Relaxed surfaces of As2S3 (P21/c)

Miller indices refer to the conventional cell with roughly a = 4.3 Å, b = 9.6 Å, c = 12.2 Å, beta = 109.8°. A slab's termination, or an adsorbate's site, needn't be the most stable one. Unless it was free, the lattice is the bulk crystal's, which may come from another functional.

A (010) slab (16 As and 24 S atoms), relaxed in r2SCAN+rVV10:
40
Lattice="4.2739 0 0 -0.0939 11.4607 0 0 0 31.1652" pbc="T T F"
S -0.001 9.67 6.954
S 0.056 4.618 7.074
As 1.466 11.265 7.64
As 1.542 3.036 7.758
S 2.368 7.128 7.949
S 0.272 1.394 8.719
As 3.64 8.768 8.934
As 3.658 5.573 9.009
S 2.131 10.334 9.58
S 2.194 3.959 9.726
S 2.008 7.475 11.755
S 2.064 1.14 11.942
As 0.536 5.881 12.485
As 0.553 2.687 12.62
S 3.911 10.06 12.752
S 1.821 4.33 13.594
As 2.644 8.416 13.73
As 2.717 0.15 13.858
S 4.155 6.866 14.402
S 4.191 1.742 14.593
S -0.011 9.719 16.572
S 0.025 4.595 16.763
As 1.462 11.311 17.307
As 1.536 3.045 17.435
S 2.358 7.13 17.571
S 0.269 1.401 18.413
As 3.627 8.774 18.545
As 3.643 5.579 18.681
S 2.116 10.32 19.223
S 2.172 3.986 19.41
S 1.986 7.502 21.439
S 2.049 1.126 21.585
As 0.54 2.693 22.231
As 0.522 5.888 22.156
S 3.907 10.067 22.446
S 1.812 4.333 23.217
As 2.638 8.425 23.407
As 2.714 0.196 23.525
S 4.124 6.842 24.091
S 4.181 1.79 24.211
